Relaxed structures: MgS0.25Te0.75/Zn0.0625Cd0.9375Te on MgS0.25Te0.75(001)

Each layer is strained to the substrate's lattice, and an alloy is one quasirandom cell.

Bulk MgS0.25Te0.75, strained in its (001) plane (16 Mg, 4 S and 12 Te atoms), relaxed in r2SCAN+rVV10:
32
Lattice="8.8402 0 0 0 8.8402 0 0 0 12.4427" pbc="T T T"
Mg 0.028 4.21 0.628
Mg 4.411 4.224 0.646
Mg 0.172 0.195 0.762
Mg 4.23 0.228 0.854
S 2.163 0.115 2.276
Te 6.662 0.092 2.254
Te 2.2 4.345 2.308
Te 6.659 4.33 2.269
Mg 2.185 6.838 3.619
Mg 6.656 6.639 3.794
Mg 2.02 2.046 3.86
Mg 6.824 2.203 4.023
Te 4.386 2.181 5.348
S 0.043 2.19 5.396
Te 0.054 6.648 5.412
Te 4.376 6.657 5.365
Mg 0.002 0.197 6.87
Mg 0.012 4.222 6.865
Mg 4.428 0.027 7.04
Mg 4.413 4.393 6.984
Te 2.169 0.106 8.605
Te 6.683 0.087 8.619
Te 2.179 4.314 8.606
Te 6.664 4.297 8.63
Mg 2.188 6.632 10.076
Mg 6.655 6.63 10.132
Mg 2.192 2.209 10.419
Mg 6.606 2.156 10.476
S 0.024 2.163 11.7
S 4.371 2.164 11.724
Te 0.032 6.656 11.764
Te 4.396 6.689 11.759

Bulk Zn0.0625Cd0.9375Te, strained in its (001) plane (Zn0.0625Cd0.9375Te), relaxed in r2SCAN+rVV10:
{"group": "P-4m2", "cell": {"a": 8.84, "c": 13.663}, "sites": [["Cd", "1b", 0.5, 0.5, 0], ["Cd", "1c", 0.5, 0.5, 0.5], ["Cd", "1d", 0, 0, 0.5], ["Cd", "2g", 0, 0.5, 0.5003], ["Cd", "2g", 0, 0.5, 0.9996], ["Cd", "8l", 0.2463, 0.2484, 0.7525], ["Te", "4j", 0, 0.2384, 0.8828], ["Te", "4j", 0, 0.2498, 0.3746], ["Te", "4k", 0.249, 0.5, 0.6271], ["Te", "4k", 0.2501, 0.5, 0.1252], ["Zn", "1a", 0, 0, 0]]}

A superlattice of the two layers (22 Cd, 24 Mg, 6 S, 42 Te and 2 Zn atoms), relaxed in r2SCAN:
96
Lattice="8.8402 0 0 0 8.8402 0 0 0 39.1596" pbc="T T T"
Mg 0.009 4.425 0.654
Mg 4.406 4.392 0.676
Mg 0.196 0.004 0.856
Mg 4.215 0.051 0.915
Te 6.657 0.035 2.306
Te 2.187 4.39 2.341
Te 6.648 4.381 2.314
S 2.172 0.036 2.368
Mg 2.19 6.803 3.757
Mg 2.027 2.045 3.877
Mg 6.638 6.634 3.905
Mg 6.82 2.197 4.021
S 0.038 2.177 5.411
Te 4.388 2.186 5.373
Te 0.038 6.645 5.509
Te 4.374 6.646 5.478
Mg 0 0.212 6.938
Mg 0.023 4.192 6.9
Mg 4.424 0.046 7.096
Mg 4.416 4.366 7.066
Te 2.17 0.11 8.665
Te 6.673 0.101 8.675
Te 2.172 4.308 8.655
Te 6.678 4.295 8.671
Mg 2.199 6.625 10.126
Mg 6.64 6.629 10.167
Mg 2.218 2.214 10.472
Mg 6.621 2.173 10.525
S 0.034 2.174 11.727
S 4.383 2.181 11.767
Te 0.024 6.655 11.792
Te 4.395 6.652 11.813
Mg 0.016 4.212 13.103
Mg 0.168 0.204 13.224
Mg 4.401 4.203 13.191
Mg 4.238 0.221 13.293
S 2.167 0.119 14.701
Te 6.657 0.107 14.694
Te 2.162 4.308 14.815
Te 6.675 4.292 14.784
Mg 2.166 6.846 16.021
Mg 6.666 6.652 16.213
Mg 2.002 1.983 16.362
Mg 6.853 2.145 16.542
Te 4.363 6.675 17.717
Te 4.382 2.171 17.79
Te 0.055 6.765 17.845
S 0.056 2.047 17.922
Cd 0.058 4.291 19.291
Zn 0.014 0.132 19.357
Cd 4.371 4.443 19.414
Cd 4.424 8.824 19.522
Te 2.075 0.03 21.043
Te 6.782 0.03 21.024
Te 6.667 4.415 21.029
Te 2.174 4.412 21.13
Cd 6.688 6.641 22.748
Cd 2.196 2.189 22.835
Cd 6.644 2.223 22.784
Cd 2.155 6.671 22.792
Te 4.434 2.215 24.523
Te 4.433 6.64 24.459
Te 8.826 2.221 24.554
Te 8.828 6.634 24.56
Cd 4.422 4.448 26.246
Cd 4.423 8.826 26.234
Cd 8.837 0.011 26.274
Cd 0.001 4.423 26.284
Te 2.218 0.003 27.984
Te 6.622 0.004 27.984
Te 2.212 4.427 28.006
Te 6.631 4.427 28.006
Cd 2.18 2.204 29.735
Cd 6.659 2.202 29.728
Cd 2.179 6.645 29.736
Cd 6.663 6.648 29.728
Te 4.425 2.23 31.416
Te 4.426 6.62 31.413
Te 8.835 2.124 31.524
Te 8.835 6.725 31.519
Cd 4.422 0.004 33.116
Zn 8.839 0.001 33.116
Cd 4.454 4.426 33.158
Cd 8.808 4.428 33.157
Te 2.111 8.836 34.71
Te 6.728 8.837 34.726
Te 2.215 4.434 34.838
Te 6.627 4.434 34.934
Cd 2.194 2.177 36.484
Cd 2.219 6.673 36.515
Cd 6.646 2.132 36.557
Cd 6.619 6.722 36.588
Te 4.387 2.139 38.244
Te 0.033 2.152 38.269
Te 0.031 6.697 38.272
Te 4.385 6.714 38.317
